Crystal record: Rb2PdCl3Br (Amm2)

Rb2PdCl3Br was modelled from K2PdF3Br (Amm2; itself a constructed crystal) by replacing K by Rb, then replacing F by Cl.

Our DFT code relaxed the cell in HSE06, with our DFT code's soft PAW datasets, plane waves to 420 eV, Gaussian smearing of 0.02 eV. That geometry also served for G0W0@r2SCAN (VASP). A copy was also relaxed with r2SCAN (our DFT code).

Computing times, on virtual CPUs of a shared AMD EPYC server
Method | k-points | One run
HSE06 (our DFT code) | 7×4×4 | 1.9 min on 2 CPUs
r2SCAN (our DFT code) | 7×4×4 | 61 s on 1 CPU
TPSS (Quantum ESPRESSO) | 7×4×4 | not given
TASK (VASP) | 7×4×4 | not given
DD-RSH-CAM (our DFT code) | 4×2×2 | 70 s on 1 CPU
G0W0@r2SCAN (VASP) | 4×2×2 | not given
evGW@r2SCAN (VASP) | 3×2×2 | not given
G0W0+BSE (VASP) | 7×4×4 | not given
One run is the wall time to compute the 7-atom cell from scratch, at fixed geometry with those k-points, plus any analysis of its bands, orbitals and charges, which differs between methods. One run of DD-RSH-CAM (our DFT code) leaves out the run for its permittivity. The time of a method with +BSE in its name includes its semilocal bands and screening, but not the run whose gap it borrows.

The G0W0@r2SCAN gap is rough, as its basis and k-mesh aren't fully converged. The formation energy's elemental references include the Br2 molecule.

{"space_group": "Amm2 (No. 38)", "abc_angstrom": [4.449, 10.739, 10.264], "angles": [90, 90, 90], "sites": [["Cl", "2b", 0.5, 0, 0.0503], ["Cl", "4e", 0.5, 0.2153, 0.2768], ["Rb", "4d", 0, 0.2403, 0.0256], ["Br", "2b", 0.5, 0, 0.5144], ["Pd", "2b", 0.5, 0, 0.2771]]}

Property | Method and value
Band gap (eV) | HSE06 gives 3.06, G0W0@r2SCAN gives 4.32, r2SCAN gives 1.74
Formation energy (eV/atom) | HSE06 gives −1.526, r2SCAN gives −1.594
Volume per atom (Å³) | HSE06 gives 35.03, r2SCAN gives 33.80

In HSE06 the gap is direct. evGW@r2SCAN tends to overestimate gaps. The self-consistent evGW@r2SCAN in the program VASP gives a band gap of 5.28 eV. Local-orbital LDA in the program SIESTA disagrees on the volume per atom, giving 29.65 Å³. The hybrid DD-RSH-CAM in our DFT code disagrees on the band gap, giving 5.77 eV. TASK in the program GPAW has no result, as it didn't converge within the allowed steps. Excitons were added by the Bethe-Salpeter equation (G0W0+BSE, in VASP), on r2SCAN bands moved rigidly to the gap of G0W0@r2SCAN. In tests, such excitons' binding energies lay 10 to 90% above those of published calculations. The ions are held still. In a polar crystal their screening weakens the real binding, at times severalfold if it is well under 1 eV. In G0W0+BSE, the lowest direct exciton's binding energy is 3.02 eV. The binding energy counts from the smallest direct gap, and that exciton is dark or weak.

At 0 K, HSE06 finds no imaginary vibration at the zone centre.